Relaxed structures: R-3m B13C2(0001) on P63/mmc Ru(0001)

1 cell of B13C2(0001) on 4 of Ru(0001), with [1-210] along [11-20]; the film is strained by −4.3% and −4.3% in the plane and +2.0% along its normal. The learned potential PET-MAD placed the film on the substrate, for up to three pairs of terminations. DFT then relaxed up to 6 Å on each side of the interface, with the rest of the substrate held and the rest of the film rigid, and the same atoms of each slab alone.

The interface (39 B, 6 C and 24 Ru atoms), relaxed in r2SCAN+rVV10:
69
Lattice="5.3983 0 0 -2.6992 4.6751 0 0 0 38.4" pbc="T T F"
Ru 0.001 1.557 7.495
Ru 2.7 1.557 7.495
Ru -1.349 3.895 7.495
Ru 1.35 3.895 7.495
Ru 1.35 0.779 9.547
Ru 4.049 0.779 9.547
Ru 0 3.117 9.547
Ru 2.699 3.117 9.547
Ru -0.001 1.557 11.699
Ru 2.699 1.557 11.699
Ru -1.35 3.895 11.699
Ru 1.349 3.895 11.699
Ru 4.036 0.777 13.806
Ru -0.006 3.126 13.806
Ru 2.686 3.122 13.807
Ru 1.338 0.784 13.857
Ru 2.709 1.561 15.95
Ru 1.349 3.894 15.919
Ru -0.011 1.563 15.951
Ru -1.348 3.883 15.95
Ru 1.343 0.78 18.111
Ru 4.039 0.765 18.071
Ru 0.006 3.129 18.072
Ru 2.678 3.127 18.073
B -0.033 1.574 19.521
B 2.717 1.574 19.523
B -1.357 3.868 19.523
C 1.344 3.896 20.213
B 4.042 0.718 20.463
B 0.047 3.148 20.465
B 2.639 3.149 20.466
B 0.03 1.538 21.208
B 2.656 1.538 21.209
B -1.355 3.938 21.209
C 1.343 0.78 21.559
B 4.042 1.317 22.261
B -0.472 2.846 22.263
B 3.161 2.848 22.264
B 1.344 0.775 22.991
B 4.039 0.239 23.596
B 0.457 3.382 23.604
B 2.231 3.386 23.606
C 1.342 0.774 24.394
B 0.024 0.02 24.694
B 2.656 0.01 24.695
B 1.347 2.295 24.693
B 4.035 0.814 25.303
B -0.039 3.087 25.301
B 2.728 3.098 25.303
C 4.041 2.333 25.607
B 1.339 2.866 26.384
B 0.458 4.408 26.387
B 2.231 4.399 26.389
B 3.958 1.911 26.984
B 0.473 0.229 27.691
B 2.212 0.2 27.768
B 1.313 1.778 27.777
C 3.949 2.186 28.427
B -1.38 3.7 28.693
B -0.106 1.527 28.765
B 2.671 1.488 28.913
B 2.576 4.525 29.204
B 1.23 2.329 29.54
B -0.017 4.475 29.506
C 1.327 3.823 29.919
B 1.98 1.065 30.375
B -1.507 4.277 30.419
B 0.329 1.119 30.463
B 2.31 4.376 30.92

The strained slab of R-3m B13C2(0001) alone (39 B and 6 C atoms), relaxed in r2SCAN+rVV10:
45
Lattice="5.3983 0 0 -2.6992 4.6751 0 0 0 25.6" pbc="T T F"
B -0.542 1.85 7.165
B 3.244 1.85 7.166
B -1.347 3.246 7.166
C 1.352 3.873 7.972
B 4.051 0.681 8.102
B 0.068 3.131 8.103
B 2.636 3.132 8.105
B 0.07 1.496 8.737
B 2.635 1.498 8.739
B -1.346 3.95 8.739
C 1.353 0.756 9.102
B 4.052 1.277 9.799
B -0.448 2.832 9.799
B 3.156 2.833 9.8
B 1.353 0.752 10.54
B 4.048 0.213 11.156
B 0.466 3.355 11.165
B 2.242 3.36 11.165
C 1.353 0.75 11.944
B 1.358 2.27 12.244
B -2.665 4.67 12.245
B -0.033 4.66 12.245
B 4.046 0.79 12.854
B -0.028 3.063 12.852
B 2.739 3.074 12.854
C 4.052 2.308 13.158
B 1.35 2.841 13.935
B 0.469 4.384 13.938
B 2.242 4.374 13.939
B 3.968 1.886 14.535
B 0.484 0.204 15.242
B 2.223 0.176 15.319
B 1.324 1.754 15.328
C 3.96 2.161 15.978
B -1.369 3.675 16.244
B -0.095 1.503 16.316
B 2.681 1.463 16.463
B 2.586 4.5 16.755
B 1.24 2.305 17.091
B -0.006 4.45 17.057
C 1.338 3.799 17.47
B 1.99 1.04 17.926
B 0.34 1.094 18.014
B -1.496 4.252 17.969
B 2.321 4.352 18.471

The interface (39 B, 6 C and 24 Ru atoms), relaxed in r2SCAN+rVV10:
69
Lattice="5.3983 0 0 -2.6992 4.6751 0 0 0 38.4" pbc="T T F"
Ru 0.001 1.557 7.465
Ru 2.7 1.557 7.465
Ru -1.349 3.895 7.465
Ru 1.35 3.895 7.465
Ru 1.35 0.779 9.517
Ru 4.049 0.779 9.517
Ru 0 3.117 9.517
Ru 2.699 3.117 9.517
Ru -0.001 1.557 11.668
Ru 2.699 1.557 11.668
Ru -1.35 3.895 11.668
Ru 1.349 3.895 11.668
Ru 1.339 0.781 13.786
Ru 4.042 0.782 13.787
Ru -0.011 3.122 13.802
Ru 2.691 3.123 13.786
Ru 2.696 1.559 15.826
Ru 0.003 1.601 15.917
Ru -1.322 3.879 15.911
Ru 1.314 3.87 15.917
Ru 1.371 0.797 18.024
Ru 4.02 0.795 18.029
Ru 2.695 3.088 18.024
Ru -0.006 3.12 18.714
B 0.002 1.011 19.61
B 2.702 1.557 19.647
B -1.826 4.17 19.606
B 1.825 4.167 19.609
B -0.002 2.128 20.852
B -0.86 3.613 20.854
B 0.854 3.613 20.851
C 2.696 1.56 21.224
B 2.696 0.098 21.81
B 1.432 2.291 21.81
B 3.963 2.29 21.81
B -0.001 1.502 22.48
B -1.402 3.925 22.479
B 1.396 3.926 22.479
C 5.395 0.001 22.783
B -0.903 2.597 23.511
B 0.901 2.599 23.512
B -0.004 4.16 23.511
B 2.699 4.668 24.215
B 2.685 0.532 24.879
B 1.811 2.082 24.879
B 3.59 2.068 24.876
C 5.394 0.002 25.661
B 1.315 0.758 25.96
B 4.082 0.767 25.962
B 2.69 3.157 25.962
B -1.322 2.365 26.571
B 1.309 2.354 26.569
B 0.002 4.638 26.571
C -0.009 3.123 27.014
B 3.589 1.05 27.633
B 1.832 1.06 27.617
B 2.693 2.559 27.619
B -0.163 3.213 28.478
B 0.917 0.485 28.917
B 4.551 0.487 28.927
B 2.733 3.637 28.918
B 0.049 1.555 29.991
C 0.052 3.084 29.953
B -1.268 3.846 29.963
B 1.375 3.855 29.993
B 1.486 0.81 30.54
B 2.738 2.983 30.543
B 4.038 0.784 30.59
C 2.762 1.52 30.932

The strained slab of R-3m B13C2(0001) alone (39 B and 6 C atoms), relaxed in r2SCAN+rVV10:
45
Lattice="5.3983 0 0 -2.6992 4.6751 0 0 0 25.6" pbc="T T F"
B -0.27 1.081 6.986
B 1.646 4.465 7.269
B -2.023 4.563 7.422
B 3.729 1.411 7.801
B -0.028 2.127 8.315
B 0.8 3.593 8.299
B -0.948 3.699 8.334
C 2.716 1.554 8.895
B 1.419 2.3 9.306
B 2.687 0.073 9.398
B 3.984 2.318 9.432
B 0.017 1.528 10.019
B -1.411 3.93 10.027
B 1.371 3.906 9.982
C 5.37 0.006 10.309
B -0.864 2.6 11.102
B 0.908 2.603 11.06
B -0.002 4.142 11.077
B 2.7 4.669 11.755
B 2.686 0.533 12.419
B 1.812 2.083 12.419
B 3.591 2.069 12.416
C 5.395 0.003 13.201
B 1.316 0.759 13.5
B 4.082 0.768 13.501
B 2.691 3.158 13.502
B -1.321 2.366 14.11
B 1.31 2.355 14.109
B 0.003 4.639 14.11
C -0.008 3.123 14.554
B 1.833 1.061 15.157
B 3.59 1.05 15.172
B 2.693 2.56 15.158
B -0.162 3.214 16.017
B 0.918 0.485 16.456
B 4.551 0.488 16.466
B 2.734 3.638 16.458
B 0.05 1.556 17.531
C 0.053 3.085 17.492
B -1.267 3.847 17.502
B 1.376 3.856 17.532
B 1.487 0.811 18.08
B 4.038 0.785 18.13
B 2.739 2.984 18.083
C 2.763 1.521 18.472

The interface (39 B, 6 C and 24 Ru atoms), relaxed in r2SCAN+rVV10:
69
Lattice="5.3983 0 0 -2.6992 4.6751 0 0 0 38.4" pbc="T T F"
Ru 0.001 1.557 7.484
Ru 2.7 1.557 7.484
Ru -1.349 3.895 7.484
Ru 1.35 3.895 7.484
Ru 1.35 0.779 9.536
Ru 4.049 0.779 9.536
Ru 0 3.117 9.536
Ru 2.699 3.117 9.536
Ru -0.001 1.557 11.688
Ru 2.699 1.557 11.688
Ru -1.35 3.895 11.688
Ru 1.349 3.895 11.688
Ru 1.344 0.78 13.796
Ru 4.037 0.789 13.827
Ru -0.017 3.119 13.827
Ru 2.677 3.127 13.83
Ru 0.013 1.548 15.911
Ru 2.704 1.568 15.947
Ru -1.357 3.883 15.947
Ru 1.331 3.904 15.954
Ru 1.343 0.78 18.001
Ru 4.018 0.878 18.035
Ru -0.105 3.089 18.034
Ru 2.66 3.136 18.061
B 1.17 3.994 19.47
B 3.031 0.861 20.025
B -0.585 3.95 20.024
B 1.264 0.824 20.088
C 2.127 3.441 20.612
B 2.123 1.966 21.06
B -1.997 4.183 21.06
B 0.826 4.192 21.159
B 0.728 1.133 21.684
B 3.506 1.16 21.725
B -0.607 3.388 21.724
C -0.573 1.884 22.025
B 2.108 1.377 22.765
B -1.495 4.49 22.765
B 0.282 4.505 22.795
B -0.57 1.885 23.469
B 2.107 2.432 24.112
B 1.223 3.961 24.116
B 2.989 3.967 24.114
C -0.595 1.896 24.89
B 4.798 0.376 25.191
B 0.724 2.651 25.189
B 3.49 2.66 25.191
B 2.11 1.857 25.799
B 0.717 4.247 25.798
B -1.913 4.258 25.8
C 2.104 0.337 26.104
B 1.214 2.937 26.898
B 2.997 2.942 26.902
B 2.101 4.485 26.902
B 2.118 0.369 27.522
B 4.802 0.865 28.275
B 0.297 2.415 28.268
B 3.909 2.417 28.271
C 2.107 0.35 28.967
B 0.818 1.088 29.342
B 3.393 1.091 29.347
B -0.594 3.534 29.329
B 4.806 0.269 29.97
B 0.825 2.723 29.958
B 3.389 2.726 29.961
C 2.105 3.465 30.073
B 0.225 1.439 30.916
B 3.992 1.441 30.92
B -0.59 2.852 30.907

The strained slab of R-3m B13C2(0001) alone (39 B and 6 C atoms), relaxed in r2SCAN+rVV10:
45
Lattice="5.3983 0 0 -2.6992 4.6751 0 0 0 25.6" pbc="T T F"
B 4.791 0.021 7.244
B 1.159 0.715 7.479
B 3.026 0.715 7.478
B -0.607 4.052 7.739
C 2.092 3.442 8.067
B 2.093 1.935 8.368
B -2.02 4.132 8.623
B 0.806 4.131 8.622
B 0.724 1.132 9.175
B 3.462 1.131 9.175
B -0.607 3.322 9.261
C -0.607 1.825 9.535
B 2.093 1.364 10.226
B -1.483 4.5 10.282
B 0.269 4.499 10.281
B -0.607 1.815 10.978
B 2.095 2.435 11.594
B 1.212 3.958 11.616
B 2.971 3.962 11.618
C -0.608 1.893 12.384
B 4.785 0.373 12.685
B 0.712 2.649 12.683
B 3.478 2.658 12.685
B 2.098 1.854 13.294
B 0.705 4.245 13.292
B -1.926 4.256 13.294
C 2.092 0.335 13.598
B 1.202 2.935 14.392
B 2.985 2.94 14.397
B 2.088 4.483 14.397
B 2.105 0.367 15.016
B 4.79 0.863 15.769
B 0.285 2.413 15.762
B 3.897 2.415 15.765
C 2.095 0.348 16.461
B 0.805 1.086 16.836
B 3.381 1.089 16.841
B -0.606 3.532 16.823
B 4.793 0.267 17.464
B 0.813 2.721 17.452
B 3.377 2.723 17.456
C 2.093 3.462 17.567
B 0.212 1.437 18.41
B 3.979 1.439 18.414
B -0.602 2.85 18.401
